Relaxed surfaces of TiMoB2 (Amm2)

Miller indices refer to the conventional cell with roughly a = 3.1 Å, b = 3.2 Å, c = 8.4 Å. A slab's termination, or an adsorbate's site, needn't be the most stable one. Unless it was free, the lattice is the bulk crystal's, which may come from another functional.

A (111) slab (8 B, 4 Mo and 4 Ti atoms), relaxed in r2SCAN with the first 8 atoms held:
16
Lattice="4.4139 0 0 -1.1359 4.3548 0 0 0 21.9161" pbc="T T F"
B 1.137 1.496 6.189
Mo 3.349 2.091 6.364
Ti 1.143 3.802 6.734
B 0.065 0.18 6.811
B 3.408 0.851 8.234
Mo 1.201 1.552 8.418
Ti 3.408 3.239 8.86
B 1.201 3.959 9.048
B 1.26 0.287 10.375
Mo 3.469 0.993 10.563
Ti 1.256 2.673 10.98
B 3.468 3.414 11.197
Mo 1.314 0.449 12.618
B 2.389 4.109 12.663
Ti 3.544 2.134 13.14
B 1.315 2.822 13.208

A (111) slab (8 B, 4 Mo and 4 Ti atoms), relaxed in r2SCAN with the first 8 atoms held:
16
Lattice="4.4139 0 0 -1.1359 4.3548 0 0 0 21.9161" pbc="T T F"
B 1.32 2.823 6.205
Ti 3.547 2.136 6.278
Mo 1.315 0.448 6.803
B 2.393 4.113 6.752
B 3.473 3.4 8.234
Ti 1.266 2.681 8.423
Mo 3.473 0.994 8.864
B 1.266 0.292 9.048
B 1.208 3.971 10.377
Ti 3.407 3.237 10.59
Mo 1.21 1.559 10.973
B 3.416 0.859 11.181
B 0.073 0.193 12.612
Ti 1.149 3.812 12.684
Mo 3.354 2.099 13.05
B 1.148 1.504 13.218

A (111) slab with C added as an adsorbate (24 B, 1 C, 12 Mo and 12 Ti atoms), relaxed in r2SCAN with the first 24 atoms held:
49
Lattice="-5.5498 4.3548 0 -7.6919 -4.3548 0 0 0 21.9161" pbc="T T F"
B -6.555 -2.858 6.189
B -7.691 1.496 6.189
B -3.277 1.496 6.189
Mo -8.756 -2.264 6.364
Mo -4.342 -2.264 6.364
Mo -5.478 2.091 6.364
Ti -10.963 -0.552 6.734
Ti -6.549 -0.552 6.734
Ti -2.135 -0.552 6.734
B -7.627 -4.174 6.811
B -8.763 0.18 6.811
B -4.349 0.18 6.811
B -8.698 -3.504 8.234
B -9.834 0.851 8.234
B -5.42 0.851 8.234
Mo -6.491 -2.802 8.418
Mo -7.627 1.552 8.418
Mo -3.213 1.552 8.418
Ti -8.698 -1.115 8.86
Ti -4.284 -1.115 8.86
Ti -5.42 3.239 8.86
B -10.905 -0.396 9.048
B -6.491 -0.396 9.048
B -2.077 -0.396 9.048
B -11.973 0.273 10.38
B -7.573 0.293 10.364
B -3.15 0.292 10.372
Mo -8.611 -3.364 10.578
Mo -9.791 0.996 10.57
Mo -5.361 1.009 10.554
Ti -10.817 -1.711 10.959
Ti -7.58 2.698 10.959
Ti -6.424 -1.647 11.078
B -8.618 -0.945 11.208
B -4.232 -0.927 11.202
B -5.362 3.355 11.161
B -9.677 -0.288 12.625
B -0.868 -0.269 12.6
B -5.238 -0.098 12.565
Mo -11.865 0.258 12.641
Mo -3.063 0.464 12.617
Mo -7.551 0.58 12.59
Ti -4.218 -2.166 13.145
Ti -8.442 -2.182 13.179
B -10.725 -1.628 13.205
Ti -5.281 2.156 13.162
B -7.518 2.839 13.194
B -6.394 -0.969 13.489
C -6.332 -2.418 13.646

A (111) slab (24 B, 12 Mo and 12 Ti atoms), relaxed in r2SCAN with the first 24 atoms held:
48
Lattice="-5.5498 4.3548 0 -7.6919 -4.3548 0 0 0 21.9161" pbc="T T F"
B -6.555 -2.858 6.189
B -7.691 1.496 6.189
B -3.277 1.496 6.189
Mo -8.756 -2.264 6.364
Mo -4.342 -2.264 6.364
Mo -5.478 2.091 6.364
Ti -10.963 -0.552 6.734
Ti -6.549 -0.552 6.734
Ti -2.135 -0.552 6.734
B -7.627 -4.174 6.811
B -8.763 0.18 6.811
B -4.349 0.18 6.811
B -8.698 -3.504 8.234
B -9.834 0.851 8.234
B -5.42 0.851 8.234
Mo -6.491 -2.802 8.418
Mo -7.627 1.552 8.418
Mo -3.213 1.552 8.418
Ti -8.698 -1.115 8.86
Ti -4.284 -1.115 8.86
Ti -5.42 3.239 8.86
B -10.905 -0.396 9.048
B -6.491 -0.396 9.048
B -2.077 -0.396 9.048
B -11.981 0.288 10.374
B -7.567 0.287 10.374
B -3.154 0.289 10.374
Mo -8.636 -3.361 10.564
Mo -9.772 0.993 10.563
Mo -5.358 0.994 10.564
Ti -10.85 -1.679 10.98
Ti -6.437 -1.68 10.979
Ti -7.573 2.676 10.979
B -8.637 -0.941 11.196
B -4.223 -0.941 11.196
B -5.36 3.414 11.196
Mo -11.928 0.452 12.618
Mo -7.513 0.452 12.617
Mo -3.101 0.452 12.618
B -9.716 -0.242 12.665
B -5.302 -0.241 12.665
B -0.889 -0.241 12.664
Ti -8.563 -2.216 13.141
Ti -4.146 -2.217 13.14
Ti -5.282 2.139 13.142
B -10.791 -1.528 13.207
B -6.377 -1.531 13.208
B -7.512 2.826 13.207

A (111) slab with O added as an adsorbate (24 B, 12 Mo, 1 O and 12 Ti atoms), relaxed in r2SCAN with the first 24 atoms held:
49
Lattice="-5.5498 4.3548 0 -7.6919 -4.3548 0 0 0 21.9161" pbc="T T F"
B -6.555 -2.858 6.189
B -7.691 1.496 6.189
B -3.277 1.496 6.189
Mo -8.756 -2.264 6.364
Mo -4.342 -2.264 6.364
Mo -5.478 2.091 6.364
Ti -10.963 -0.552 6.734
Ti -6.549 -0.552 6.734
Ti -2.135 -0.552 6.734
B -7.627 -4.174 6.811
B -8.763 0.18 6.811
B -4.349 0.18 6.811
B -8.698 -3.504 8.234
B -9.834 0.851 8.234
B -5.42 0.851 8.234
Mo -6.491 -2.802 8.418
Mo -7.627 1.552 8.418
Mo -3.213 1.552 8.418
Ti -8.698 -1.115 8.86
Ti -4.284 -1.115 8.86
Ti -5.42 3.239 8.86
B -10.905 -0.396 9.048
B -6.491 -0.396 9.048
B -2.077 -0.396 9.048
B -11.976 0.283 10.38
B -7.576 0.291 10.372
B -3.149 0.291 10.369
Mo -8.625 -3.365 10.57
Mo -9.776 0.995 10.562
Mo -5.359 0.996 10.565
Ti -10.835 -1.679 10.981
Ti -6.435 -1.666 10.989
Ti -7.576 2.683 10.98
B -8.632 -0.946 11.204
B -4.222 -0.938 11.19
B -5.356 3.394 11.18
B -9.681 -0.281 12.637
B -5.258 -0.183 12.595
Mo -11.919 0.406 12.622
Mo -7.519 0.487 12.621
Mo -3.082 0.456 12.614
B -0.883 -0.254 12.653
Ti -5.26 2.154 13.133
Ti -8.526 -2.236 13.163
Ti -4.184 -2.207 13.152
B -10.743 -1.584 13.21
B -7.501 2.799 13.211
B -6.358 -1.326 13.347
O -6.004 -2.405 14.162
